Relaxed structures from a DFT study of these cases:
- an O vacancy with added H near the interface of amorphous HfO2 on amorphous SiO2
- an O vacancy near the interface of amorphous HfO2 on amorphous SiO2

They can include metastable forms and reference structures, such as a clean host or a free molecule. Learned potentials proposed many of the starting structures, and made any amorphous part.

A periodic cell (HHf40O149Si35, charge +3), relaxed in r2SCAN:
225
Lattice="11 0 0 0 11 0 0 0 24.3671" pbc="T T T"
Si 7.954 2.328 0.134
O 6.969 3.633 0.096
Hf 7.998 7.338 0.062
Hf 3.223 10.734 0.181
O 1.136 3.251 0.529
O 0.692 8.652 0.457
Hf 4.312 7.611 0.806
O 7.005 1.2 0.911
O 9.285 2.765 1.004
Hf 10.585 4.629 1.067
O 6.226 8.028 1.223
Hf 10.758 10.289 1.236
O 1.547 0.237 1.266
O 8.707 5.752 1.309
O 8.995 8.654 1.401
Hf 7.242 10.035 1.468
O 3.95 0.845 1.809
O 3.331 9.235 1.87
O 9.037 0.118 1.982
Hf 2.218 2.104 1.984
O 0.589 5.935 2.262
O 4.195 3.335 2.372
O 3.433 6.694 2.401
Hf 5.665 1.915 2.542
O 0.213 1.591 2.938
O 7.38 2.967 2.909
O 0.206 9.118 2.94
O 5.804 10.751 2.901
Hf 9.25 1.884 3.038
Hf 7.865 4.943 2.977
Hf 1.667 7.662 3.137
O 9.798 4.136 3.161
O 1.651 3.577 3.338
O 7.58 9.207 3.34
Hf 9.348 8.307 3.428
Hf 3.973 5.025 3.503
O 5.948 5.467 3.465
Hf 3.731 10.446 3.461
O 2.614 1.052 3.893
O 8.292 6.632 4.108
Hf 0.363 5.036 4.252
O 8.231 0.623 4.397
O 2.809 8.736 4.447
O 5.488 1.641 4.539
O 2.204 5.991 4.545
O 10.954 7.159 4.458
Hf 6.689 10.184 4.841
Hf 1.118 2.047 4.856
O 9.987 2.372 5.186
O 3.875 3.816 5.172
O 7.528 4.4 5.345
O 4.671 10.229 5.263
O 6.174 8.227 5.387
O 9.262 9.07 5.397
O 0.301 0.185 5.473
O 4.527 6.257 5.48
Hf 6.614 6.256 5.472
O 1.247 3.871 5.802
O 10.133 5.301 5.904
Hf 4.184 8.292 6.03
Hf 9.28 0.414 6.087
Hf 4.495 2.152 6.131
Hf 9.959 7.362 6.268
Hf 8.979 3.696 6.426
Hf 2.787 5.16 6.436
O 2.388 1.471 6.537
O 7.365 10.675 6.747
O 8.093 6.751 6.938
O 0.44 8.45 7.123
Hf 1.205 10.495 7.081
O 8.458 1.883 7.213
O 2.832 9.37 7.267
O 6.013 2.797 7.416
O 3.341 6.861 7.56
O 3.562 3.701 7.681
O 4.704 0.734 7.751
O 1.174 5.729 7.829
O 5.132 8.691 7.88
O 10.385 10.927 7.883
O 5.906 5.697 8.033
Hf 6.821 0.96 8.251
O 9.131 4.336 8.382
Hf 2.322 2.23 8.5
O 0.585 3.018 8.543
Hf 1.664 7.638 8.568
O 2.145 0.256 8.844
Hf 7.856 6.035 8.844
Hf 4.041 10.162 8.853
Hf 5.305 3.833 9.038
O 9.829 6.71 9.134
Hf 4.907 7.215 9.225
Hf 0.037 4.78 9.26
O 6.125 10.42 9.518
O 8.504 1.052 9.659
O 6.926 7.562 9.722
O 3.195 8.364 9.671
O 0.423 9.107 9.764
Hf 10.21 10.835 9.857
O 3.696 2.678 9.954
O 7.049 4.518 10.014
O 6.14 2.176 10.057
H 3.244 4.972 10.075
O 4.117 5.4 10.056
O 1.069 6.558 10.312
Hf 8.196 2.886 10.523
O 9.055 9.346 10.724
Hf 10.351 7.71 10.807
O 0.172 1.145 10.887
O 9.984 3.81 10.893
O 1.57 4.207 10.86
Hf 7.025 9.332 10.935
O 3.917 10.658 11.143
O 5.09 8.347 11.175
Hf 4.365 1.596 11.489
O 8.841 6.65 11.702
Hf 0.463 2.791 11.909
Si 4.118 9.29 12.073
O 7.122 10.9 12.133
Hf 1.811 5.771 12.162
O 2.596 2.057 12.401
O 8.094 2.351 12.368
O 0.387 7.164 12.636
O 2.754 8.717 12.751
O 7.115 8.146 12.878
Si 7.096 1.249 13.033
O 5.587 1.871 12.953
Si 8.251 6.975 13.15
O 3.34 6.054 13.33
O 0.813 4.487 13.38
O 5.053 9.678 13.368
O 0.423 1.906 13.69
Si 1.963 1.496 13.846
O 2.181 10.922 13.85
O 7.649 5.741 13.983
O 9.348 7.767 14.067
Si 6.106 8.678 14.108
Si 10.922 7.509 14.198
Si 2.213 9.372 14.182
O 7.533 0.952 14.546
O 5.37 7.327 14.549
Si 4.299 6.096 14.639
O 0.739 8.834 14.552
O 9.569 4.197 14.751
O 4.975 4.629 14.767
Si 0.119 4.638 14.895
O 2.778 2.204 15.007
O 0.283 6.251 15.124
O 7.086 9.425 15.136
Si 8.206 4.906 15.279
O 3.173 9.091 15.427
Si 7.748 10.837 15.681
O 7.132 3.852 15.859
O 3.53 6.342 16.046
Si 5.525 3.837 16.091
O 0.754 3.884 16.142
O 9.308 10.838 16.134
O 4.991 2.32 16.277
Si 3.451 1.867 16.444
O 8.601 5.96 16.441
O 3.208 0.327 16.786
O 0.384 1.321 16.869
Si 3.438 9.749 16.891
O 6.959 0.189 17.032
Si 0.99 2.78 17.322
O 4.969 9.558 17.272
Si 10.045 0.552 17.407
O 4.933 4.599 17.405
O 2.591 2.701 17.53
Si 4.281 6.086 17.474
O 5.577 7.029 17.651
Si 8.928 5.785 18.021
O 2.539 9.008 17.991
Si 6.217 10.191 18.045
O 9.168 1.694 18.172
O 8.915 4.226 18.372
O 10.303 6.538 18.397
O 7.115 8.921 18.504
O 10.332 10.441 18.548
O 3.231 6.473 18.634
O 0.277 3.188 18.711
Si 6.579 7.431 18.849
O 7.804 6.432 18.941
Si 9.691 2.985 19.013
Si 2.641 7.902 19.174
O 5.841 0.047 19.354
O 1.185 7.69 19.744
Si 10.666 7.216 19.823
Si 9.793 10.131 20.051
O 9.786 8.525 20.209
O 5.889 7.285 20.292
O 8.311 10.709 20.342
O 3.583 8.46 20.386
Si 6.856 0.368 20.568
O 9.437 2.845 20.607
O 6.986 1.961 20.746
O 10.466 6.111 21.005
O 10.788 10.868 21.109
Si 4.633 7.565 21.245
Si 8.131 2.764 21.555
O 3.849 6.229 21.697
O 6.165 10.773 21.9
O 7.604 4.234 21.963
O 0.887 1.85 22.543
O 0.984 7.486 22.523
O 5.287 8.345 22.536
Si 0.322 0.314 22.552
Si 10.629 6.536 22.561
O 2.478 4.093 22.74
O 5.07 4.162 22.748
Si 3.761 5.108 22.873
O 1.63 10.275 22.896
O 8.393 1.976 22.975
Si 6.059 9.683 23.046
O 9.367 7.383 23.063
Si 6.57 4.569 23.169
Si 1.867 2.777 23.453
Si 1.51 8.662 23.452
O 10.781 5.312 23.623
O 6.691 6.098 23.604
O 10.342 0.01 23.778
O 3.09 8.64 23.827
O 7.474 9.354 23.776
O 2.99 1.776 24.087
O 3.807 5.92 24.267
O 5.207 10.264 24.318

A periodic cell (HHf40O149Si35, charge +2, net moment 1 μB), relaxed in r2SCAN:
225
Lattice="11 0 0 0 11 0 0 0 24.3671" pbc="T T T"
Si 7.959 2.368 0.124
O 6.977 3.671 0.054
Hf 7.983 7.365 0.056
Hf 3.215 10.742 0.214
O 0.7 8.649 0.435
O 1.125 3.28 0.549
O 7.01 1.241 0.901
Hf 4.287 7.594 0.88
O 9.279 2.812 1.007
Hf 10.571 4.671 1.092
O 6.203 8.034 1.203
Hf 10.743 10.269 1.203
O 1.514 0.252 1.276
O 8.68 5.821 1.367
O 9.001 8.703 1.362
Hf 7.253 10.082 1.457
O 3.927 0.859 1.833
O 3.317 9.239 1.898
O 9.059 0.161 1.951
Hf 2.204 2.125 2.013
O 0.614 5.924 2.275
O 4.193 3.342 2.421
O 3.419 6.696 2.481
Hf 5.66 1.926 2.569
O 7.368 3.003 2.905
O 0.196 9.117 2.928
O 5.793 10.771 2.874
O 0.228 1.692 2.959
Hf 9.254 1.931 3.034
Hf 7.838 4.972 3.043
O 9.79 4.181 3.17
Hf 1.653 7.668 3.217
O 7.563 9.197 3.296
O 1.74 3.633 3.388
Hf 9.338 8.294 3.391
O 5.906 5.476 3.522
Hf 3.689 10.463 3.481
Hf 3.907 5 3.591
O 2.567 1.055 3.896
O 8.272 6.661 4.188
O 8.196 0.645 4.322
Hf 0.369 5.039 4.293
O 10.899 7.129 4.421
O 5.453 1.651 4.548
O 2.717 8.795 4.527
O 2.179 6.018 4.623
Hf 6.663 10.185 4.802
Hf 1.122 2.073 4.902
O 9.971 2.428 5.17
O 4.657 10.225 5.223
O 3.925 3.881 5.328
O 9.27 9.07 5.308
O 7.531 4.427 5.352
O 6.153 8.252 5.41
O 0.264 0.258 5.519
Hf 6.545 6.281 5.495
O 4.487 6.336 5.555
O 1.265 3.891 5.834
Hf 9.207 0.448 6.042
O 10.142 5.313 5.962
Hf 4.166 8.388 6.139
Hf 4.531 2.137 6.202
Hf 9.824 7.331 6.235
O 2.494 1.597 6.525
Hf 8.963 3.72 6.473
Hf 2.792 5.188 6.552
O 7.327 10.711 6.66
O 8.005 6.725 6.99
Hf 0.888 10.192 7.028
O 0.46 8.172 7.061
O 8.434 1.898 7.186
O 2.767 9.57 7.405
O 5.971 2.855 7.498
O 4.891 0.579 7.551
O 3.346 6.944 7.61
O 9.918 10.412 7.698
O 1.257 5.665 7.931
O 5.126 8.756 7.926
O 3.448 3.764 7.983
Hf 6.826 0.968 8.224
O 5.814 5.741 8.198
O 0.267 3.072 8.335
Hf 2.013 2.199 8.381
O 8.972 4.344 8.42
O 1.046 0.425 8.575
Hf 1.701 7.629 8.643
Hf 7.814 6.043 8.935
Hf 4.094 10.334 8.974
Hf 5.27 3.892 9.139
O 9.817 6.68 9.152
Hf 10.951 4.762 9.255
Hf 4.904 7.332 9.312
O 3.39 1.311 9.546
O 8.51 1.097 9.631
H 3.136 5.223 9.63
O 6.16 10.457 9.551
O 6.947 7.634 9.735
O 3.216 8.498 9.714
O 0.451 9.052 9.659
Hf 10.256 10.864 9.677
O 6.058 2.178 10.033
O 6.989 4.555 10.147
O 3.807 5.61 10.219
O 1.085 6.529 10.298
Hf 8.131 2.882 10.571
O 1.487 4.044 10.69
O 9.143 9.362 10.679
Hf 10.399 7.71 10.809
O 9.903 3.819 10.92
Hf 7.119 9.364 10.945
O 0.026 1.128 10.961
O 5.165 8.346 11.242
O 4.034 10.653 11.247
Hf 4.269 1.716 11.392
O 8.87 6.625 11.64
Hf 0.374 2.764 11.922
Hf 1.998 5.656 11.969
Si 4.229 9.316 12.154
O 7.268 10.855 12.192
O 2.522 2.106 12.369
O 7.999 2.368 12.42
O 0.549 7.09 12.571
O 2.857 8.735 12.795
O 5.515 1.692 12.889
O 7.214 8.137 12.888
Si 7.053 1.199 13.057
Si 8.332 6.946 13.11
O 0.941 4.47 13.301
O 3.428 6.033 13.258
O 5.168 9.666 13.454
O 0.419 1.935 13.748
Si 1.963 1.52 13.833
O 7.724 5.72 13.947
O 2.167 10.942 13.856
O 9.484 7.705 13.973
Si 0.064 7.442 14.113
Si 6.215 8.64 14.136
Si 2.263 9.392 14.182
O 5.464 7.284 14.546
O 0.809 8.793 14.523
O 7.463 0.933 14.592
Si 4.367 6.071 14.573
O 9.664 4.188 14.663
O 5.046 4.603 14.717
Si 0.229 4.607 14.809
O 2.84 2.205 14.97
O 0.389 6.209 15.082
Si 8.302 4.878 15.225
O 7.196 9.366 15.187
O 3.222 9.129 15.435
Si 7.788 10.82 15.7
O 7.214 3.84 15.818
Si 5.604 3.833 16.046
O 3.576 6.314 15.974
O 0.809 3.864 16.095
O 9.359 10.887 16.112
O 5.056 2.321 16.253
Si 3.509 1.884 16.41
O 8.699 5.926 16.395
O 3.253 0.357 16.8
O 0.452 1.323 16.88
Si 3.468 9.777 16.895
O 7.037 0.139 17.084
Si 1.054 2.794 17.295
O 4.989 9.58 17.312
Si 10.099 0.568 17.396
O 5.012 4.613 17.352
Si 4.312 6.081 17.41
O 2.657 2.734 17.495
O 5.579 7.054 17.63
Si 8.976 5.783 17.985
O 2.544 9.017 17.966
Si 6.243 10.183 18.092
O 9.24 1.707 18.186
O 8.972 4.232 18.369
O 10.33 6.555 18.394
O 10.364 10.438 18.528
O 3.234 6.454 18.554
O 7.094 8.903 18.604
O 0.346 3.217 18.687
O 7.819 6.415 18.87
Si 6.574 7.39 18.852
Si 9.765 3.005 19.011
Si 2.666 7.883 19.119
O 5.879 0.076 19.381
O 1.229 7.663 19.738
Si 10.7 7.221 19.821
Si 9.84 10.146 20.039
O 9.837 8.542 20.208
O 5.886 7.137 20.286
O 3.642 8.441 20.303
O 8.362 10.727 20.344
Si 6.914 0.407 20.573
O 9.516 2.879 20.611
O 7.067 2.002 20.709
O 10.472 6.128 21.01
O 10.852 10.886 21.081
Si 4.651 7.559 21.219
Si 8.195 2.802 21.543
O 3.813 6.283 21.748
O 7.641 4.267 21.93
O 6.232 10.866 21.928
O 5.311 8.426 22.438
Si 0.359 0.319 22.541
O 0.994 7.501 22.509
O 0.91 1.861 22.558
Si 10.626 6.566 22.566
O 5.088 4.204 22.696
O 2.49 4.109 22.77
Si 3.771 5.129 22.894
O 1.669 10.28 22.9
O 8.431 2.019 22.971
Si 6.056 9.736 23.029
Si 6.59 4.602 23.122
O 9.366 7.42 23.06
Si 1.541 8.66 23.449
Si 1.868 2.798 23.485
O 6.71 6.133 23.547
O 10.764 5.351 23.639
O 10.354 10.996 23.738
O 3.114 8.622 23.85
O 7.456 9.379 23.779
O 2.985 1.796 24.123
O 3.841 5.902 24.311
O 5.191 10.316 24.29

A periodic cell (HHf40O149Si35, charge -1), relaxed in r2SCAN:
225
Lattice="11 0 0 0 11 0 0 0 24.3671" pbc="T T T"
O 7.022 3.68 0.055
Si 7.991 2.371 0.17
Hf 8.07 7.328 0.169
Hf 3.314 10.787 0.172
O 1.238 3.23 0.532
O 0.752 8.757 0.488
O 7.016 1.258 0.912
Hf 4.354 7.652 0.867
O 9.315 2.801 1.045
O 1.645 0.288 1.183
Hf 10.636 4.617 1.159
O 6.28 7.989 1.229
Hf 10.823 10.414 1.33
O 9.065 8.717 1.396
O 8.768 5.819 1.491
Hf 7.285 10.072 1.482
O 3.994 0.909 1.824
O 3.397 9.275 1.892
O 9.021 0.156 1.955
Hf 2.223 2.089 2.059
O 0.721 5.874 2.263
O 3.525 6.729 2.448
O 4.231 3.419 2.481
Hf 5.687 1.978 2.629
O 0.198 1.397 2.844
O 5.854 10.778 2.898
O 7.414 3.031 2.964
O 0.275 9.164 2.952
Hf 9.279 1.896 3.091
O 9.886 4.125 3.215
Hf 1.733 7.683 3.208
Hf 7.971 4.987 3.264
O 7.595 9.149 3.309
O 1.556 3.454 3.387
Hf 9.41 8.316 3.41
Hf 3.783 10.469 3.495
Hf 4.109 5.12 3.652
O 6.064 5.543 3.659
O 2.567 0.996 3.891
O 8.236 0.612 4.349
Hf 0.483 5.018 4.309
O 8.459 6.705 4.328
O 0.029 7.147 4.382
O 2.828 8.777 4.492
O 5.385 1.668 4.552
O 2.29 6.003 4.562
Hf 6.726 10.126 4.846
Hf 1.185 1.995 4.998
O 10.083 2.327 5.133
O 4.734 10.212 5.242
O 3.961 3.9 5.269
O 9.373 9.133 5.3
O 7.769 4.473 5.432
O 6.222 8.198 5.48
O 4.555 6.322 5.596
O 0.37 0.18 5.696
O 1.383 3.899 5.796
Hf 6.644 6.245 5.783
O 10.287 5.335 5.992
Hf 9.281 0.336 6.069
Hf 9.957 7.343 6.203
Hf 4.213 8.403 6.18
Hf 4.521 2.204 6.269
O 2.499 1.639 6.585
Hf 9.224 3.635 6.571
Hf 2.877 5.19 6.574
O 7.373 10.666 6.668
O 8.482 1.86 7.122
O 8.198 6.877 7.07
O 0.567 8.136 7.11
Hf 0.916 10.178 7.298
O 6.04 2.935 7.377
O 2.847 9.695 7.449
O 4.921 0.652 7.599
O 3.361 7.004 7.573
O 9.906 10.393 7.796
O 0.085 3.086 7.92
O 3.567 3.715 7.881
O 1.345 5.614 7.941
O 5.178 8.812 7.918
O 6.053 5.784 7.956
Hf 6.879 1.043 8.216
O 8.935 4.32 8.443
Hf 1.929 2.333 8.47
O 1 0.548 8.78
Hf 1.754 7.507 8.76
Hf 7.948 6.111 8.983
Hf 4.151 10.422 9.028
Hf 5.405 3.977 9.084
Hf 10.95 4.678 9.186
O 9.949 6.577 9.239
Hf 4.993 7.406 9.332
O 8.525 1.099 9.582
O 3.386 1.411 9.614
O 0.533 9.014 9.614
O 6.199 10.49 9.555
O 3.286 8.464 9.726
O 6.313 2.317 9.807
O 7.005 7.661 9.788
Hf 10.201 10.922 9.805
O 1.568 3.661 10.05
O 4.2 5.63 9.955
O 7.072 4.673 10.165
O 1.262 6.312 10.462
Hf 8.226 2.914 10.574
O 9.171 9.355 10.724
H 4.288 3.519 10.757
O 10.061 3.851 10.886
Hf 10.493 7.742 10.896
Hf 7.14 9.421 10.981
O 10.588 1.228 11.154
O 3.996 10.651 11.223
Hf 2.801 5.114 11.298
O 5.189 8.404 11.308
Hf 3.726 1.763 11.62
O 8.983 6.719 11.831
Hf 0.509 2.746 12.059
O 7.243 10.971 12.139
Si 4.209 9.386 12.205
O 2.515 3.406 12.316
O 2.05 0.976 12.415
O 7.769 2.501 12.391
O 0.436 7.812 12.585
O 5.298 1.705 12.778
O 3.414 6.076 12.934
Si 6.857 1.289 12.981
O 7.308 8.278 12.965
O 2.908 8.874 13.02
Si 8.41 7.077 13.286
O 5.21 9.811 13.437
O 0.127 1.746 13.822
Si 1.452 0.88 13.934
O 7.664 5.882 14.072
Si 0.06 7.295 14.068
Si 6.171 8.707 14.102
Si 10.814 4.104 14.289
O 0.07 5.733 14.296
Si 4.24 6.153 14.32
O 5.353 7.349 14.32
O 9.507 7.771 14.268
O 1.148 10.364 14.332
O 7.213 0.977 14.543
O 4.866 4.673 14.545
Si 2.151 9.116 14.452
O 9.2 3.846 14.589
O 2.61 1.493 14.886
O 1.205 7.938 15.006
Si 8.137 4.834 15.236
O 7.011 9.394 15.289
O 3.258 9.432 15.591
O 3.489 6.487 15.739
Si 7.496 10.912 15.705
O 0.397 3.745 15.813
Si 5.319 3.923 15.918
O 6.925 3.972 15.879
O 4.759 2.417 16.018
O 9.034 10.939 16.223
Si 3.284 1.835 16.304
O 8.783 5.729 16.431
O 0.244 1.267 16.863
O 6.602 0.261 17.01
Si 0.769 2.823 17.05
Si 3.323 9.925 17.121
O 3.299 0.515 17.22
O 2.381 2.862 17.155
O 4.679 4.697 17.202
Si 4.212 6.249 17.181
Si 9.902 0.56 17.441
O 5.611 7.058 17.36
O 4.738 9.508 17.742
Si 8.912 5.717 18.027
O 2.247 9.188 18.072
Si 6.094 10.254 18.149
O 9.078 1.702 18.268
O 3.223 6.708 18.365
O 7.08 8.998 18.431
O 0.163 3.29 18.494
O 10.286 6.425 18.492
O 8.73 4.233 18.614
Si 6.514 7.486 18.633
O 10.236 10.437 18.564
O 7.769 6.539 18.761
Si 9.662 3.008 19.038
Si 2.563 7.988 19.121
O 5.897 0.102 19.498
O 1.208 7.529 19.786
Si 10.669 7.142 19.885
O 5.753 7.282 20.04
Si 9.818 10.109 20.097
O 9.851 8.502 20.238
O 3.512 8.509 20.346
O 8.337 10.639 20.467
Si 6.94 0.411 20.677
O 9.598 2.832 20.658
O 7.142 2.001 20.767
O 10.47 6.095 21.114
Si 4.625 7.621 21.128
O 10.833 10.867 21.126
Si 8.277 2.798 21.598
O 3.88 6.288 21.665
O 7.726 4.271 21.95
O 6.245 10.924 22.047
O 5.372 8.442 22.333
O 0.963 1.87 22.536
Si 0.389 0.331 22.572
O 1.039 7.487 22.6
O 5.162 4.251 22.674
Si 10.673 6.553 22.659
O 2.564 4.128 22.753
Si 3.836 5.17 22.855
O 1.695 10.287 22.871
O 8.492 2.019 23.02
Si 6.128 9.688 23.049
Si 6.663 4.623 23.134
O 9.432 7.426 23.148
Si 1.97 2.782 23.452
Si 1.567 8.701 23.495
O 6.804 6.149 23.554
O 10.8 5.317 23.704
O 10.425 0.057 23.811
O 3.16 8.666 23.831
O 7.524 9.326 23.78
O 3.135 1.761 23.948
O 3.902 5.979 24.245
O 5.276 10.191 24.357

A periodic cell (HHf40O149Si35, charge -1), relaxed in r2SCAN:
225
Lattice="11 0 0 0 11 0 0 0 24.3671" pbc="T T T"
O 7.017 3.682 0.051
Si 7.981 2.37 0.169
Hf 8.056 7.34 0.158
Hf 3.313 10.788 0.182
O 1.209 3.255 0.525
O 0.764 8.766 0.513
O 7.008 1.262 0.916
Hf 4.335 7.643 0.866
O 9.304 2.8 1.043
O 1.637 0.3 1.196
Hf 10.604 4.626 1.153
O 6.258 8.004 1.207
Hf 10.82 10.427 1.347
O 9.047 8.711 1.401
O 8.735 5.822 1.48
Hf 7.273 10.08 1.484
O 3.992 0.913 1.822
O 3.419 9.298 1.869
O 9.008 0.154 1.961
Hf 2.23 2.114 2.037
O 0.673 5.889 2.264
O 3.478 6.738 2.441
O 4.192 3.414 2.47
Hf 5.668 1.978 2.635
O 0.17 1.398 2.86
O 5.84 10.791 2.904
O 7.389 3.035 2.958
O 0.242 9.167 2.966
Hf 9.249 1.898 3.096
O 9.848 4.131 3.21
Hf 1.686 7.677 3.216
Hf 7.93 4.994 3.255
O 7.562 9.145 3.307
O 1.526 3.47 3.36
Hf 9.376 8.315 3.418
Hf 3.76 10.475 3.492
Hf 4.061 5.119 3.638
O 6.016 5.548 3.639
O 2.547 1.009 3.866
Hf 0.433 5.016 4.31
O 8.416 6.702 4.323
O 8.206 0.608 4.352
O 10.986 7.145 4.399
O 2.796 8.787 4.474
O 5.367 1.689 4.559
O 2.244 6.003 4.553
Hf 6.7 10.123 4.852
Hf 1.142 1.991 4.958
O 10.033 2.332 5.13
O 4.708 10.218 5.236
O 3.944 3.915 5.263
O 9.324 9.125 5.31
O 7.706 4.471 5.422
O 6.184 8.202 5.484
O 4.501 6.342 5.58
O 0.329 0.182 5.682
O 1.35 3.888 5.771
Hf 6.58 6.244 5.77
O 10.228 5.326 5.992
Hf 9.24 0.338 6.081
Hf 9.899 7.334 6.22
Hf 4.176 8.419 6.192
Hf 4.506 2.22 6.277
O 2.483 1.64 6.538
Hf 9.158 3.631 6.57
Hf 2.834 5.204 6.555
O 7.334 10.673 6.68
O 8.444 1.852 7.147
O 8.118 6.874 7.058
O 0.524 8.126 7.11
Hf 0.878 10.166 7.273
O 6.005 2.938 7.432
O 2.82 9.736 7.405
O 4.911 0.644 7.58
O 3.293 7.011 7.562
O 9.864 10.371 7.791
O 0.021 3.1 7.878
O 3.517 3.723 7.856
O 1.283 5.593 7.891
O 5.119 8.796 7.944
O 5.952 5.796 7.971
Hf 6.838 1.044 8.241
Hf 1.881 2.336 8.388
O 8.846 4.328 8.436
O 0.94 0.561 8.724
Hf 1.687 7.47 8.764
Hf 7.851 6.122 8.966
Hf 4.111 10.413 9.003
Hf 5.291 3.995 9.118
Hf 10.876 4.692 9.143
O 9.855 6.59 9.182
Hf 4.878 7.376 9.378
O 3.333 1.422 9.535
O 6.184 10.487 9.548
O 8.526 1.141 9.644
O 0.471 8.993 9.622
O 3.198 8.492 9.705
O 6.907 7.639 9.82
Hf 10.168 10.868 9.81
O 6.171 2.285 9.875
O 1.512 3.646 10.014
O 4.011 5.65 10.002
O 6.973 4.678 10.165
O 1.097 6.27 10.383
Hf 8.129 2.954 10.569
O 9.11 9.316 10.714
H 4.222 3.63 10.812
O 10.028 3.683 10.783
Hf 10.463 7.678 10.891
Hf 7.085 9.403 10.979
O 10.812 0.985 11.24
O 3.984 10.694 11.197
O 5.096 8.415 11.324
Hf 3.912 1.858 11.485
Hf 2.638 5.066 11.491
Hf 0.688 2.684 11.752
O 8.927 6.654 11.776
Si 4.157 9.446 12.208
O 7.217 10.953 12.155
O 7.808 2.495 12.405
O 2.219 1.28 12.497
O 0.448 7.635 12.571
O 5.342 1.751 12.827
O 0.905 4.451 12.83
O 7.27 8.225 12.948
Si 6.89 1.29 12.995
O 2.789 9.057 12.99
O 3.474 5.96 13.058
Si 8.383 7.023 13.237
O 5.182 9.788 13.453
O 0.393 2.341 13.866
Si 1.612 1.274 14.012
O 7.694 5.806 14.043
Si 0.084 7.325 14.112
Si 6.178 8.71 14.112
O 9.491 7.704 14.205
O 1.177 10.764 14.327
O 9.528 3.997 14.404
Si 0.171 4.232 14.377
Si 4.326 6.101 14.416
O 5.377 7.355 14.415
Si 2.055 9.404 14.41
O 7.304 0.991 14.544
O 5.034 4.654 14.641
O 0.286 5.864 14.683
O 2.756 1.78 15.012
O 1.04 8.3 14.969
Si 8.339 4.787 15.146
O 7.084 9.422 15.247
O 3.209 9.585 15.53
Si 7.621 10.918 15.687
O 7.173 3.84 15.785
O 3.547 6.391 15.83
O 0.669 3.817 15.901
Si 5.563 3.895 15.976
O 4.945 2.416 16.198
O 9.18 10.982 16.17
O 8.915 5.664 16.388
Si 3.434 1.924 16.468
O 0.362 1.353 16.885
O 6.797 0.271 17.032
Si 3.38 9.958 17.08
Si 0.931 2.884 17.164
O 3.312 0.543 17.277
O 4.979 4.71 17.268
Si 4.316 6.196 17.252
Si 10.009 0.613 17.418
O 2.538 2.92 17.373
O 5.625 7.132 17.429
O 4.852 9.576 17.559
Si 9.01 5.724 17.985
O 2.383 9.116 18.026
Si 6.171 10.276 18.118
O 9.167 1.747 18.237
O 3.283 6.591 18.429
O 10.375 6.444 18.465
O 7.115 9.015 18.494
O 10.326 10.487 18.545
O 0.239 3.337 18.566
O 8.802 4.265 18.626
O 7.856 6.57 18.668
Si 6.583 7.494 18.674
Si 9.72 3.035 19.058
Si 2.653 7.934 19.107
O 5.908 0.128 19.456
O 1.276 7.563 19.791
Si 10.733 7.168 19.863
O 5.882 7.219 20.105
Si 9.863 10.138 20.065
O 9.901 8.529 20.186
O 3.637 8.484 20.29
O 8.374 10.676 20.398
Si 6.964 0.42 20.633
O 7.156 2.01 20.745
O 9.614 2.833 20.671
O 10.497 6.128 21.091
Si 4.702 7.594 21.134
O 10.851 10.879 21.129
Si 8.282 2.799 21.596
O 3.907 6.288 21.665
O 7.729 4.272 21.947
O 6.284 10.907 21.997
O 5.395 8.441 22.348
O 0.964 1.876 22.54
Si 0.392 0.337 22.583
Si 10.659 6.57 22.648
O 1.024 7.506 22.609
O 2.56 4.133 22.742
O 5.162 4.239 22.668
Si 3.84 5.164 22.85
O 1.699 10.296 22.886
O 8.48 2.015 23.017
Si 6.141 9.707 23.037
Si 6.662 4.622 23.128
O 9.409 7.439 23.122
Si 1.956 2.8 23.458
O 6.795 6.149 23.544
Si 1.566 8.709 23.51
O 10.773 5.333 23.694
O 10.425 0.056 23.818
O 3.162 8.662 23.826
O 7.527 9.347 23.787
O 3.112 1.792 23.995
O 3.898 5.965 24.245
O 5.276 10.246 24.316
